Relaxed structures from a DFT study of a free-standing (111) film of 5 cation layers cut from non-polar orthorhombic (Pbcn) HfO2; indexed on a 4.9 × 5.7 × 5.2 Å cell, with 2 × (O replaced by 2 F) on each face per 48 Å² cell

They can include metastable forms, forms that only their symmetry keeps from distorting, and reference structures, such as a clean host or a free molecule. Many lattices were held, and may come from another functional. Learned potentials proposed many of the starting structures, and made any amorphous part.

A film (8 F, 20 Hf and 36 O atoms), relaxed in r2SCAN+rVV10:
64
Lattice="7.1478 0 0 -3.3584 6.7313 0 0 0 30.3" pbc="T T F"
F 0.63 3.517 6.978
F 3.553 3.092 7.456
F 6.042 1.591 7.901
F 1.585 1.285 8.238
O 0.576 6.109 8.454
Hf 0.325 2.949 8.758
O 3.787 5.711 8.892
Hf -1.294 6.197 9.005
O -1.28 4.131 9.14
Hf 5.527 0.177 9.296
Hf 3.846 3.603 9.263
O 1.859 3.732 9.816
O 4.143 1.714 10.02
O -0.185 1.532 10.289
O -1.126 6.47 10.923
O 1.73 6.272 11.209
O 3.983 4.229 11.378
Hf 3.689 1.043 11.911
Hf 1.987 4.375 11.908
O -0.019 3.847 11.994
O 2.087 2.252 12.24
Hf 0.086 1.706 12.274
Hf -1.607 5.053 12.391
O 5.249 1.894 12.864
O -3.006 6.56 13.045
O -0.175 6.359 13.355
O 2.259 4.586 13.906
O -2.075 4.393 14.268
O 0.199 2.333 14.394
Hf 5.368 2.491 14.942
Hf 3.652 5.886 14.946
O 3.352 1.963 15.005
O 5.429 0.375 15.295
Hf 1.771 3.183 15.354
Hf 0.055 6.579 15.357
O 1.434 0.006 15.905
O 0.349 4.676 16.032
O 3.163 4.483 16.394
O 5.597 2.71 16.945
O 1.28 2.509 17.255
O 3.532 0.444 17.436
Hf -0.118 4.016 17.908
Hf 1.547 0.631 18.025
O 6.694 0.086 18.06
O -1.707 5.222 18.306
Hf 5.092 1.294 18.389
Hf 3.435 4.694 18.392
O 1.439 4.839 18.922
O 3.692 2.796 19.091
O -0.6 2.599 19.378
O 1.819 0.804 20.011
O 4.638 0.623 20.28
O 3.564 5.336 20.484
Hf 3.254 2.16 21.004
Hf 1.576 5.465 21.038
O -0.445 4.936 21.161
Hf -0.432 2.87 21.295
O 1.635 3.357 21.408
Hf -2.05 6.118 21.542
O 4.846 2.959 21.847
F 0.049 1.052 22.062
F 2.738 0.746 22.399
F 1.868 5.976 22.845
F -2.356 5.55 23.322

A film (8 F, 20 Hf and 36 O atoms), relaxed in r2SCAN+rVV10:
64
Lattice="7.1478 0 0 -3.3584 6.7313 0 0 0 30.4" pbc="T T F"
F 0.637 3.52 7.023
F 3.558 3.096 7.498
F 6.051 1.595 7.945
F 1.593 1.288 8.28
O 0.585 6.114 8.496
Hf 0.333 2.952 8.803
O 3.796 5.714 8.933
Hf -1.284 6.201 9.047
O -1.272 4.135 9.182
Hf 5.536 0.18 9.339
Hf 3.855 3.607 9.304
O 1.867 3.737 9.859
O 4.152 1.718 10.062
O -0.177 1.535 10.334
O -1.118 6.473 10.964
O 1.737 6.275 11.251
O 3.991 4.233 11.421
Hf 3.698 1.048 11.951
O -0.011 3.851 12.037
Hf 1.994 4.378 11.952
Hf 0.096 1.708 12.321
O 2.096 2.255 12.279
Hf -1.6 5.058 12.433
O 5.258 1.897 12.906
O -2.999 6.562 13.09
O -0.165 6.363 13.396
O 2.264 4.587 13.953
O -2.07 4.395 14.31
O 0.21 2.343 14.438
Hf 5.377 2.494 14.982
Hf 3.655 5.875 14.991
O 3.359 1.971 15.051
O 5.44 0.378 15.329
Hf 1.778 3.193 15.413
Hf 0.075 6.581 15.394
O 1.443 0.013 15.933
O 0.346 4.682 16.082
O 3.155 4.497 16.458
O 5.604 2.706 16.985
O 1.276 2.515 17.309
O 3.542 0.46 17.47
Hf 1.546 0.616 18.016
Hf -0.134 4.021 17.963
O 6.69 0.099 18.098
O -1.727 5.222 18.323
Hf 5.103 1.311 18.43
Hf 3.411 4.73 18.481
O 1.402 4.883 18.969
O 3.69 2.812 19.132
O -0.613 2.611 19.437
O 1.842 0.785 20.007
O 4.631 0.674 20.335
O 3.516 5.322 20.549
Hf 3.1 2.073 20.934
Hf 1.467 5.507 21.093
O -0.51 4.954 21.294
Hf -0.379 2.835 21.369
O 1.607 3.371 21.358
Hf -2.229 6.215 21.724
F 4.752 2.902 21.922
O 0.061 1.113 22.111
F 2.784 0.733 22.439
F 1.905 5.854 22.91
F -2.38 5.295 23.377
